Relaxed surfaces of SrSnZnSe4 (Fdd2)

Miller indices refer to the conventional cell with roughly a = 21.9 Å, b = 21.8 Å, c = 13.1 Å. A slab's termination, or an adsorbate's site, needn't be the most stable one. Unless it was free, the lattice is the bulk crystal's, which may come from another functional.

A (110) slab (64 Se, 16 Sn, 16 Sr and 16 Zn atoms), relaxed in r2SCAN+rVV10 with the first 40 atoms held:
112
Lattice="13.1037 0 0 0 15.4072 0 0 0 29.8875" pbc="T T F"
Sn 5.413 3.01 12.183
Zn 7.646 10.743 12.203
Sn 11.432 3.691 12.899
Zn 1.581 11.366 12.871
Sr 1.577 0 13.04
Sr 8.152 0 13.04
Sr 4.876 7.704 13.04
Sr 11.404 7.704 13.04
Zn 1.581 4.041 13.208
Sn 11.432 11.716 13.181
Zn 7.646 4.664 13.876
Sn 5.413 12.397 13.896
Se 2.972 12.81 14.35
Se 0.018 2.523 14.41
Se 6.53 2.487 14.404
Se 3.292 5.24 14.404
Se 9.95 5.151 14.39
Se 6.572 10.185 14.382
Se 13.077 10.178 14.37
Se 9.736 13.031 14.484
Se 6.46 6.238 15.403
Se 3.249 1.309 15.525
Se 9.847 1.321 15.532
Se 3.254 9.047 15.538
Se 6.568 14.022 15.491
Se 12.8 6.371 15.625
Se 9.846 9.052 15.574
Se 0.122 14.035 15.58
Sn 2.137 6.821 16.042
Zn 10.922 14.544 16.071
Sn 8.156 7.531 16.729
Zn 4.857 15.207 16.701
Sr 4.869 3.847 16.849
Sr 11.421 3.789 16.933
Sr 1.593 11.48 16.92
Sr 8.145 11.564 16.863
Sn 1.604 0.106 17.054
Zn 11.409 7.837 17.082
Sn 8.689 0.816 17.74
Zn 4.37 8.5 17.711
Se 0.039 13.592 7.506
Se 2.932 1.444 7.71
Se 10.102 9.205 7.723
Se 9.563 1.541 7.834
Se 6.876 6.449 7.793
Se 3.588 9.188 7.812
Se 6.13 14.114 7.801
Se 0.507 6.609 7.949
Sn 1.342 15.176 8.834
Zn 5.009 7.533 8.888
Zn 11.709 7.691 8.949
Sn 8.077 15.209 8.868
Zn 4.537 0.215 9.063
Sn 8.428 7.964 9.13
Sr 1.622 4.019 9.271
Sr 11.576 11.638 9.27
Sr 8.243 4.04 9.353
Sn 1.955 8.189 9.531
Sr 4.609 11.55 9.588
Zn 10.844 0.967 9.918
Se 6.364 1.441 10.305
Se 0.038 1.396 10.378
Se 3.511 6.329 10.446
Se 10.018 6.389 10.368
Se 9.763 14.16 10.431
Se 6.609 9.118 10.544
Se 3.106 14.176 10.463
Se 12.919 9.141 10.559
Se 9.681 2.389 11.636
Se 2.986 2.557 11.731
Se 6.594 5.204 11.708
Se 13.088 5.226 11.726
Se 3.163 9.963 11.682
Se 9.946 10.272 11.684
Se 6.544 12.938 11.687
Se 13.08 12.972 11.719
Se 6.265 1.312 18.143
Se 3.293 6.295 18.232
Se 9.781 6.252 18.214
Se 6.66 9.02 18.174
Se 3.318 14.011 18.2
Se 9.81 14.001 18.217
Se 12.933 1.355 18.34
Se 13.009 9.169 18.338
Se 9.607 10.057 19.336
Se 3.363 10.124 19.399
Se 3.3 2.51 19.483
Se 12.947 5.036 19.488
Se 6.469 5.073 19.463
Se 0.275 12.821 19.475
Se 6.721 12.905 19.573
Se 9.615 2.264 19.73
Zn 0.985 2.829 19.991
Sn 11.828 10.9 20.335
Sr 1.576 7.665 20.474
Sr 8.073 7.589 20.577
Sr 11.522 15.025 20.626
Sr 4.882 15.332 20.615
Sn 5.153 11.325 20.811
Zn 7.803 3.583 20.894
Zn 8.434 11.544 20.943
Sn 4.605 4.142 21.032
Sn 11.334 3.939 21.088
Zn 1.754 11.654 21.075
Se 10.389 12.511 21.949
Se 12.863 2.23 22.099
Se 0.331 10.002 22.145
Se 6.119 2.435 22.224
Se 9.412 5.018 22.234
Se 6.828 10.049 22.187
Se 3.582 12.811 22.155
Se 3.316 5.806 22.262

A (100) slab (32 Se, 8 Sn, 8 Sr and 8 Zn atoms), relaxed in r2SCAN+rVV10 with the first 32 atoms held:
56
Lattice="12.7533 0 0 -6.0214 11.2423 0 0 0 29.9946" pbc="T T F"
Sr 0.81 1.353 12.286
Sr 8.835 4.203 12.295
Sr 4.188 6.994 12.286
Sr -0.466 9.773 12.276
Se 2.681 9.742 12.933
Se 5.699 4.243 13.051
Se -3.588 9.928 13.124
Se -0.847 3.971 13.183
Sn 0.429 6.052 13.797
Zn 7.968 7.959 13.831
Zn 4.829 2.77 14.744
Sn 3.539 11.206 14.784
Se 5.676 0.44 14.96
Se 12.053 0.44 15.035
Se 2.373 2.366 14.972
Se 8.75 2.366 15.022
Se 2.663 6.016 15.006
Se 9.04 6.016 14.989
Se -0.617 8.029 15.009
Se 5.76 8.029 14.986
Sn -2.837 11.206 15.211
Zn 11.205 2.77 15.25
Sn 6.806 6.052 16.198
Zn 1.591 7.959 16.164
Se 5.53 3.971 16.811
Se -0.677 4.243 16.944
Se 2.789 9.928 16.871
Se -3.695 9.742 17.062
Sr 7.187 1.353 17.709
Sr 2.459 4.203 17.7
Sr -2.189 6.994 17.709
Sr 5.91 9.773 17.718
Se 7.551 7.157 7.573
Zn 6.605 5.556 9
Se 4.211 5.332 9.477
Se -1.979 8.982 9.483
Se 7.505 3.298 9.59
Sn -4.489 8.457 9.566
Se -5.394 10.898 9.608
Zn -3.017 11.08 9.809
Sn 5.235 3.406 10.708
Se 3.936 1.335 11.388
Se 1.007 6.965 11.532
Se 7.43 7.013 11.517
Se 1.054 7.013 18.478
Se 7.384 6.965 18.462
Se 10.313 1.335 18.606
Sn -1.142 3.406 19.287
Zn 3.359 11.08 20.186
Se 1.129 3.298 20.405
Sn 1.888 8.457 20.429
Se 0.983 10.898 20.387
Se -2.166 5.332 20.518
Se 4.397 8.982 20.512
Zn 0.229 5.556 20.994
Se 1.175 7.157 22.421

A (110) slab (64 Se, 16 Sn, 16 Sr and 16 Zn atoms), relaxed in r2SCAN+rVV10 with the first 48 atoms held:
112
Lattice="13.1037 0 0 0 15.4072 0 0 0 30.7186" pbc="T T F"
Zn 1.094 3.106 12.115
Sn 11.965 10.781 12.095
Zn 8.133 3.729 12.783
Sn 4.88 11.461 12.811
Sr 4.852 0.067 12.952
Sr 11.428 0.067 12.952
Sr 1.6 7.77 12.952
Sr 8.128 7.77 12.952
Sn 4.88 4.08 13.093
Zn 8.133 11.811 13.12
Sn 11.965 4.76 13.808
Zn 1.094 12.435 13.788
Se 0.02 2.548 14.294
Se 6.525 2.541 14.282
Se 9.524 5.174 14.262
Se 6.57 10.293 14.322
Se 13.081 10.257 14.316
Se 3.398 12.922 14.302
Se 9.844 13.01 14.316
Se 3.184 5.394 14.396
Se 13.012 14.009 15.315
Se 0.016 6.385 15.403
Se 3.296 9.091 15.444
Se 9.801 9.079 15.437
Se 3.294 1.415 15.486
Se 9.806 1.41 15.45
Se 6.674 6.398 15.492
Se 6.248 14.141 15.537
Zn 4.37 6.907 15.983
Sn 8.689 14.591 15.954
Zn 11.409 7.57 16.613
Sn 1.604 15.301 16.641
Sr 8.145 3.843 16.832
Sr 1.593 3.927 16.775
Sr 4.869 11.56 16.845
Sr 11.421 11.618 16.761
Zn 4.857 0.2 16.994
Sn 8.156 7.877 16.966
Zn 10.922 0.863 17.623
Sn 2.137 8.586 17.652
Se 0.122 1.372 18.115
Se 9.846 6.355 18.12
Se 12.8 9.036 18.07
Se 6.568 1.386 18.203
Se 3.254 6.361 18.156
Se 3.249 14.098 18.169
Se 9.847 14.086 18.162
Se 6.46 9.169 18.291
Se 3.532 1.562 7.635
Se 10.138 1.61 7.741
Se 12.686 6.498 7.732
Se 9.536 9.353 7.667
Se 0.302 14.228 7.693
Se 3.028 9.346 7.764
Se 7.075 14.408 7.86
Sn 7.784 7.531 8.543
Sn 1.525 7.607 8.783
Zn 11.55 15.33 8.797
Zn 5.158 0.029 8.867
Sn 1.855 0.311 9.047
Zn 11.004 8.002 8.992
Sr 8.17 11.757 9.19
Sr 4.824 3.863 9.317
Sr 1.646 11.796 9.271
Sn 8.517 0.574 9.453
Sr 11.165 3.989 9.54
Zn 4.328 8.828 9.875
Se 3.265 6.537 10.292
Se 9.591 6.538 10.333
Se 6.621 9.209 10.314
Se 12.907 9.159 10.263
Se 3.461 14.149 10.264
Se 10.066 14.117 10.353
Se 0.053 1.489 10.452
Se 6.352 1.501 10.476
Se 9.703 2.321 11.588
Se 0.029 5.296 11.61
Se 6.517 5.304 11.58
Se 3.09 10.183 11.57
Se 9.538 10.326 11.65
Se 0.034 12.985 11.625
Se 3.375 2.577 11.654
Se 6.531 13.022 11.658
Se 9.88 2.457 19.25
Se 6.572 5.11 19.313
Se 13.059 12.851 19.325
Se 9.871 10.334 19.423
Se 6.434 12.901 19.386
Se 3.016 2.559 19.479
Se 3.124 10.151 19.524
Se 0.087 5.307 19.679
Sn 5.479 2.899 19.924
Zn 7.57 10.701 19.935
Sr 8.273 0.043 20.51
Sr 5.008 7.543 20.578
Sr 11.355 7.717 20.595
Sr 1.424 15.38 20.556
Zn 1.306 11.357 20.748
Sn 11.447 3.766 20.799
Sn 11.24 11.93 20.942
Sn 4.817 11.828 21.003
Zn 1.828 4.005 21.102
Zn 7.377 4.648 21.718
Se 6.342 10.148 22.035
Se 6.616 2.244 22.064
Se 0.107 2.48 22.137
Se 9.791 5.276 22.082
Se 12.747 10.214 22.11
Se 2.851 12.84 22.125
Se 3.257 5.729 22.189
Se 10.075 13.655 22.222
Se 5.54 5.798 23.037

A (010) slab (32 Se, 8 Sn, 8 Sr and 8 Zn atoms), relaxed in r2SCAN+rVV10 with the first 12 atoms held:
56
Lattice="12.6723 0 0 -5.8974 11.2164 0 0 0 26.3916" pbc="T T F"
Se 5.732 4.171 12.344
Se -0.592 4.216 12.351
Se -3.558 9.829 12.365
Se 2.76 9.792 12.354
Sr -0.393 9.857 13.121
Sr 8.908 4.24 13.221
Sr 2.572 4.259 13.171
Sr 5.947 9.847 13.171
Se 4.007 1.438 13.991
Se 10.356 1.425 13.976
Se 1.025 7.014 13.998
Se 7.382 6.999 13.988
Sr 8.924 4.241 8.282
Sr -0.429 9.833 8.3
Se 2.658 9.848 8.436
Se -0.686 4.171 8.464
Se 5.865 4.292 8.489
Se -3.47 9.818 8.466
Se 2.583 2.623 10.297
Sn 8.178 0.123 10.437
Sn 1.863 0.215 10.407
Se 12.013 0.344 10.432
Zn 5.011 2.86 10.36
Sn 0.151 5.628 10.375
Se 2.651 5.937 10.354
Se 5.694 8.235 10.36
Zn 3.241 8.265 10.407
Zn -3.132 8.357 10.438
Zn -1.113 2.668 10.481
Sn 6.31 5.83 10.499
Se 5.65 0.512 10.555
Se 9.031 2.478 10.611
Se 8.889 6.041 10.595
Se -0.659 8.016 10.579
Se 4.44 8.742 15.7
Se -5.126 10.851 15.745
Se 0.955 3.539 15.786
Se 4.157 5.061 15.797
Zn 8.764 1.113 15.921
Sn -0.739 1.695 15.907
Sn 5.182 2.683 15.874
Zn -0.066 5.849 15.887
Zn 5.897 6.714 15.915
Sn -3.628 7.353 15.928
Sn 1.949 8.359 15.947
Se 1.075 10.723 15.941
Zn 3.145 0.169 15.96
Se 7.594 3.264 16.034
Se -2.339 5.181 15.955
Se -1.835 9.119 15.993
Se 10.427 1.316 17.899
Se 4.002 1.559 17.862
Se 1.08 6.956 17.883
Se 7.356 7.119 17.874
Sr 5.937 9.799 17.988
Sr 2.555 4.262 18.112

A (210) slab (96 Se, 24 Sn, 24 Sr and 24 Zn atoms), relaxed in r2SCAN+rVV10 with the first 84 atoms held:
168
Lattice="13.1037 0 0 -6.5519 24.4242 0 0 0 30.9305" pbc="T T F"
Zn 8.133 8.599 12.041
Zn -1.695 20.783 12.054
Se 0.016 2.729 12.495
Se -3.26 14.896 12.518
Se 6.674 2.714 12.584
Se 3.398 14.976 12.559
Se -0.022 6.747 12.685
Se 6.57 6.78 12.702
Se -3.303 18.98 12.694
Se 3.296 18.971 12.683
Zn 1.094 8.98 12.871
Zn 4.37 21.213 12.86
Sr -1.676 12.128 13.036
Sr 4.852 12.128 13.036
Sr 1.593 24.291 13.049
Sr -4.959 24.389 13.022
Zn 4.37 3.042 13.211
Zn 1.094 15.276 13.2
Se 3.296 5.285 13.388
Se 9.801 5.276 13.377
Se -0.022 17.508 13.386
Se 6.57 17.476 13.369
Se 3.398 9.28 13.512
Se 6.674 21.542 13.487
Se 9.844 9.36 13.553
Se 0.016 21.526 13.576
Zn 11.409 3.473 14.017
Zn 8.133 15.657 14.031
Sn 8.156 3.652 14.449
Sn 4.88 15.891 14.435
Se -0.092 9.992 14.817
Se 3.184 22.149 14.844
Se -3.579 22.316 15.041
Se 3.254 1.838 15.1
Se 9.846 1.845 15.064
Se 6.248 10.048 15.069
Se 0.02 14.059 15.092
Se 6.525 14.056 15.079
Sn 2.137 4.109 15.324
Sn -1.139 16.311 15.329
Sr -1.683 7.267 15.435
Sr 4.869 7.185 15.496
Sr -4.975 19.438 15.465
Sr 1.6 19.438 15.465
Sn 8.689 10.343 15.607
Sn -1.139 22.565 15.602
Se 6.572 0.393 15.838
Se -3.298 12.614 15.83
Se -0.027 0.396 15.852
Se -0.304 4.405 15.862
Se 3.294 12.608 15.866
Se -3.579 16.561 15.89
Se 6.46 4.46 16.114
Se 3.184 16.728 16.087
Sn 1.604 10.8 16.482
Sn 4.88 22.985 16.495
Zn 4.857 10.98 16.914
Zn -4.971 23.22 16.9
Se 3.292 5.093 17.377
Se 9.95 5.172 17.419
Se 6.674 17.335 17.443
Se 0.016 17.35 17.355
Se 9.847 9.167 17.542
Se -0.022 21.368 17.545
Se 3.249 9.177 17.553
Se 6.57 21.4 17.561
Zn -2.182 11.41 17.72
Zn 1.094 23.601 17.73
Sr 4.876 2.324 17.895
Sr 11.404 2.324 17.895
Sr 8.145 14.488 17.909
Sr 1.593 14.585 17.881
Zn 7.646 5.472 18.059
Zn 4.37 17.663 18.07
Se 0.018 7.673 18.229
Se 6.53 7.705 18.245
Se -3.303 19.896 18.237
Se 3.296 19.905 18.248
Se 0.122 11.738 18.347
Se 6.568 11.723 18.435
Se 3.398 23.901 18.371
Se -3.26 23.98 18.413
Zn 1.581 5.853 18.89
Zn -1.695 18.093 18.876
Se 3.525 0.406 7.512
Se 0.217 12.344 7.627
Se 0.228 2.991 8.43
Se 6.623 3.178 8.404
Se 3.311 15.181 8.415
Se -2.964 15.182 8.502
Se -0.039 6.901 8.633
Se 3.252 19.169 8.638
Sr 1.612 9.477 8.729
Sr -1.829 22.164 8.658
Zn 1.684 1.104 8.913
Zn -1.655 13.095 8.941
Sr 5.084 21.502 8.944
Sn 4.959 1.481 9.335
Sn 1.678 13.465 9.36
Zn 8.005 1.555 9.453
Zn 4.742 13.599 9.476
Se 7.13 19.46 9.605
Se 3.604 7.342 9.73
Se -0.565 19.811 10.022
Se 0.097 24.057 10.031
Se 9.443 7.711 10.103
Se 3.401 11.698 10.114
Se 9.864 11.693 10.125
Se -6.416 23.97 10.06
Sn 12.145 1.857 10.342
Sn 8.868 13.98 10.351
Sr 4.84 17.22 10.65
Sr 1.603 5.116 10.656
Sn -1.205 7.821 10.657
Sn 2.05 20.094 10.679
Sr 8.107 5.002 10.803
Sr -1.719 16.953 10.837
Se 6.425 14.392 10.9
Se 9.699 2.117 10.953
Se 3.192 2.175 10.996
Se -0.118 10.146 11.049
Se 6.53 10.222 11.02
Se 3.201 22.481 11.002
Se -0.011 14.244 11.088
Se -3.333 22.465 11.14
Sn 4.887 8.393 11.598
Sn -4.988 20.518 11.635
Sn 11.436 6.085 19.352
Sn 8.11 18.284 19.412
Se 6.516 0.174 19.781
Se 6.425 4.299 19.841
Se 9.789 12.29 19.768
Se -3.269 16.471 19.839
Se -0.03 4.217 19.852
Se 3.134 12.385 19.893
Se 3.205 16.468 19.876
Se 12.946 0.101 19.98
Sr 1.548 9.604 20.209
Sr -1.741 21.79 20.158
Sn 5.355 6.647 20.285
Sr 8.111 9.54 20.305
Sn 2.198 18.767 20.337
Sr 4.854 21.581 20.315
Sn 2.277 0.503 20.558
Sn 5.56 12.728 20.556
Se 3.294 2.79 20.734
Se 9.9 2.76 20.737
Se -0.008 14.93 20.729
Se -0.307 19.086 20.691
Se 2.888 6.765 20.779
Se 6.671 14.962 20.784
Se 10.048 7.102 21.13
Se 6.792 19.355 21.197
Zn 1.36 13.088 21.302
Zn 11.254 0.871 21.427
Sn 8.186 0.988 21.525
Sn -1.682 13.168 21.543
Zn 4.821 1.405 22.02
Zn 8.071 13.488 22.142
Sr 8.135 4.959 22.214
Se 6.516 7.542 22.298
Se 0.039 11.384 22.34
Se 3.318 19.839 22.276
Se 6.663 11.476 22.433
Se -3.011 23.747 22.407
Se 3.273 23.734 22.491
Se 6.736 2.124 23.258
Se -3.125 13.876 23.437

A (311) slab (64 Se, 16 Sn, 16 Sr and 16 Zn atoms), relaxed in r2SCAN+rVV10 with the first 47 atoms held:
112
Lattice="12.7533 0 0 2.6555 20.0509 0 0 0 26.9782" pbc="T T F"
Se 2.31 8.779 11.202
Se 10.024 18.793 11.178
Se 9.978 14.544 11.442
Se 8.71 4.507 11.591
Se 2.164 4.807 11.555
Se 3.705 14.555 11.576
Se 4.06 1.337 11.809
Se 11.821 11.248 11.797
Se 10.333 1.455 11.874
Se 5.337 11.507 11.857
Zn 7.839 6.662 12.218
Se 5.384 7.125 12.191
Se 11.76 7.152 12.233
Zn 2.817 16.701 12.209
Se 13.117 17.115 12.199
Se 6.701 17.159 12.225
Sr 7.199 1.779 12.435
Sr 2.189 11.836 12.426
Zn 1.463 6.936 12.643
Sn 3.44 3.389 13.196
Zn 8.92 17.809 13.184
Sn 10.862 14.329 13.782
Sr 10.197 9.458 13.945
Sr 5.2 19.488 13.931
Se 5.674 4.074 14.193
Se 12.051 4.065 14.18
Se 7.014 14.053 14.2
Se 13.364 14.105 14.21
Zn 10.979 1.804 14.257
Zn 5.909 11.819 14.263
Se 8.348 19.869 14.466
Se 8.541 6.77 14.606
Se 13.288 10.132 14.578
Se 3.545 16.822 14.589
Se 7.08 9.767 14.742
Se 14.831 19.816 14.727
Se 2.334 6.613 14.864
Se 10.09 16.522 14.853
Sn 9.817 4.688 15.216
Sn 4.777 14.718 15.213
Se 2.394 2.382 15.285
Se 8.771 2.37 15.266
Se 3.69 12.422 15.252
Se 10.106 12.428 15.303
Sr 5.469 7.056 15.479
Sr 13.208 17.12 15.465
Zn 12.56 12.247 15.676
Se 10.733 13.085 7.916
Se 10.391 3.538 8.143
Se 5.269 13.577 8.099
Se 4.174 3.451 8.172
Sn 1.748 3.863 8.297
Se 6.999 6.328 8.29
Se 11.841 8.901 8.281
Sr 8.806 9.016 8.274
Se 14.49 16.169 8.263
Sr 3.497 18.74 8.269
Se 13.486 6.073 8.402
Se 6.534 19.464 8.401
Se 5.516 9.358 8.629
Se 13.092 19.299 8.643
Se 8.636 12.119 8.745
Se 8.465 16.051 8.659
Zn 9.47 1.443 8.913
Zn 4.384 11.468 8.883
Sn 8.122 4.255 9.083
Sn 3.021 14.207 9.111
Se 7.118 1.909 9.205
Se 2.024 11.867 9.214
Se 0.783 1.766 9.26
Sr 3.955 6.548 9.441
Sr 11.46 16.373 9.45
Zn 3.35 1.486 9.515
Sn 7.831 18.008 10.051
Zn 10.658 12.525 10.197
Sn 12.546 9.033 10.626
Sr 6.904 14.238 10.721
Sr 11.792 4.283 10.86
Sn 6.176 9.272 11.107
Sn 13.82 19.27 11.104
Se 3.591 18.845 11.249
Se 8.676 8.805 11.275
Zn 4.58 3.227 16.316
Sn 1.624 8.645 16.256
Sr 0.896 4.575 16.935
Sr 8.429 14.639 16.916
Sn 9 19.745 16.891
Se 10.324 9.382 17.171
Sn 7.832 9.952 17.212
Se 5.225 19.373 17.217
Sn 2.749 19.988 17.213
Se 3.932 9.154 17.293
Se 11.571 19.368 17.257
Zn 9.276 7.254 17.559
Zn 4.191 17.251 17.567
Se 10.336 5.119 17.704
Se 5.227 15.106 17.731
Se 11.473 15.211 17.811
Se 13.712 12.289 17.902
Se 5.853 1.916 17.985
Se 3.973 4.893 18.068
Zn 10.612 17.355 18.142
Sr 9.029 2.26 18.216
Zn 3.096 7.013 18.226
Se 7.024 7.75 18.235
Sr 4.053 12.118 18.176
Se 14.677 17.74 18.231
Se 12.118 2.071 18.255
Se 13.457 7.497 18.328
Se 7.114 12.09 18.278
Se 8.263 17.702 18.261
Sn 13.548 14.515 19.155

A (121) slab (96 Se, 24 Sn, 24 Sr and 24 Zn atoms), relaxed in r2SCAN+rVV10 with the first 56 atoms held:
168
Lattice="12.6723 0 0 0.8775 31.3387 0 0 0 26.1201" pbc="T T F"
Se 10.806 0.788 11.616
Se 1.497 13.645 11.727
Se 7.846 13.626 11.725
Se 11.245 16.501 11.661
Se 4.575 0.566 11.833
Se 1.902 29.297 11.754
Se 8.26 29.279 11.757
Se 5.014 16.278 11.878
Sn 2.113 0.223 12.19
Zn 0.244 8.036 12.249
Zn 6.58 8.019 12.231
Sn 2.552 15.913 12.212
Zn 5.985 23.726 12.19
Zn 12.321 23.747 12.213
Se 2.734 7.921 12.301
Se 9.07 7.964 12.345
Se 3.497 23.627 12.264
Se 9.833 23.671 12.309
Se 12.502 10.488 12.536
Se 12.958 26.143 12.529
Se 6.147 10.453 12.554
Se 6.609 26.107 12.555
Sn 9.458 15.215 12.88
Sn 9.897 30.876 12.872
Sr 5.959 3.194 13.064
Sr 12.296 3.243 13.086
Sr 2.994 11.036 13.057
Sr 9.335 11.063 13.101
Sr 6.386 18.897 13.101
Sr 12.718 18.94 13.129
Sr 3.45 26.747 13.086
Sr 9.785 26.768 13.136
Zn 6.277 14.71 13.347
Zn 6.716 30.396 13.364
Se 2.783 3.758 13.739
Se 9.131 3.785 13.703
Se 3.198 19.429 13.724
Se 9.553 19.448 13.689
Se 6.55 22.044 13.817
Se 5.994 6.335 13.853
Se 12.33 6.373 13.892
Se 12.886 22.079 13.854
Sn 3.441 6.208 13.994
Sn 9.778 6.229 14.016
Zn 0.471 14.071 13.966
Sn 2.76 21.923 13.963
Sn 9.096 21.931 13.971
Zn 0.91 29.762 13.988
Se 10.809 13.642 14.37
Se 11.248 29.347 14.406
Se 1.059 0.651 14.469
Se 7.407 0.652 14.488
Se 4.48 13.549 14.458
Se 1.464 16.292 14.486
Se 7.821 16.289 14.504
Se 4.919 29.257 14.498
Se 7.911 5.066 7.602
Se 8.361 20.684 7.558
Se 4.761 2.064 7.676
Se 5.174 17.741 7.667
Se 10.912 1.826 7.827
Se 11.309 17.534 7.829
Se 2.124 20.279 7.815
Se 1.702 4.648 7.855
Se 12.715 27.507 8.244
Se 12.876 11.882 8.252
Se 6.497 12.014 8.34
Se 9.503 14.586 8.411
Se 6.385 27.668 8.368
Se 9.92 30.225 8.429
Se 3.107 14.652 8.599
Se 3.527 30.316 8.613
Sn 6.785 19.321 8.837
Zn 10.388 28.037 8.814
Sn 12.386 3.54 8.853
Sn 6.36 3.647 8.852
Zn 2.51 12.473 8.909
Zn 8.84 12.462 8.893
Sn 12.809 19.221 8.855
Zn 4.054 28.125 8.923
Sr 12.548 14.909 9.118
Sr 6.311 15.143 9.126
Sr 13.067 30.531 9.122
Sr 6.813 30.768 9.142
Zn 3.216 3.097 9.209
Zn 3.641 18.781 9.213
Sr 3.056 7.098 9.392
Sr 9.304 7.084 9.384
Sr 9.671 22.738 9.359
Sr 3.422 22.752 9.36
Se 12.508 7.789 9.774
Se 6.18 7.856 9.75
Se 12.912 23.449 9.79
Se 6.556 23.526 9.76
Se 3.166 10.349 9.861
Se 9.504 10.354 9.878
Se 3.381 25.982 9.857
Se 9.714 25.982 9.882
Zn 9.73 2.262 9.953
Sn 12.057 10.311 10.008
Sn 5.721 10.358 10.032
Zn 10.148 17.968 9.969
Sn 0.826 25.951 10.026
Sn 7.159 26.008 10.059
Se 7.447 2.024 10.525
Se 4.622 4.662 10.537
Se 7.866 17.716 10.541
Se 5.066 20.359 10.507
Se 1.353 2.171 10.585
Se 10.818 4.535 10.582
Se 1.779 17.864 10.614
Se 11.27 20.235 10.585
Se 7.906 12.489 15.522
Se 8.299 28.186 15.543
Se 4.19 9.68 15.591
Se 1.385 12.403 15.634
Se 4.584 25.358 15.578
Se 10.679 9.681 15.69
Se 11.09 25.362 15.671
Se 1.771 28.109 15.691
Zn 8.625 3.985 16.118
Zn 9.982 19.602 16.136
Zn 2.32 3.985 16.151
Zn 3.67 19.606 16.155
Se 6.127 4.043 16.308
Se 12.482 4.058 16.33
Se 6.17 19.645 16.25
Se 12.489 19.688 16.273
Sn 5.689 11.645 16.445
Sn 6.07 27.328 16.435
Se 2.837 6.418 16.488
Se 9.167 6.406 16.508
Se 3.221 22.059 16.496
Se 9.543 22.051 16.506
Sr 6.024 7.441 16.727
Sr 6.361 23.062 16.71
Sr 12.345 7.325 16.793
Sr 12.704 22.957 16.768
Sr 3.22 14.831 16.871
Sr 3.536 30.531 16.861
Sr 9.785 30.515 16.941
Sn 12.209 11.261 16.984
Sr 9.471 14.781 16.981
Sn 12.579 26.939 17.003
Zn 8.997 10.93 17.133
Sn 7.117 17.533 17.145
Sn 0.765 17.569 17.143
Zn 9.381 26.598 17.122
Zn 2.832 10.741 17.329
Zn 3.214 26.423 17.315
Sn 5.279 2.041 17.495
Sn 11.592 2.039 17.45
Se 2.839 2.321 17.83
Se 9.16 2.323 17.809
Se 12.605 15.387 17.795
Se 3.123 17.949 17.826
Se 9.481 17.931 17.805
Se 13.088 31.081 17.808
Se 7.063 9.913 18.039
Se 6.268 15.407 17.95
Se 7.442 25.551 17.983
Se 6.749 31.101 17.998
Se 1.353 25.314 18.342
Se 0.969 9.662 18.373
Se 4.215 12.388 18.422
Se 4.594 28.072 18.413
Se 10.544 12.322 18.533
Se 10.896 28.012 18.521
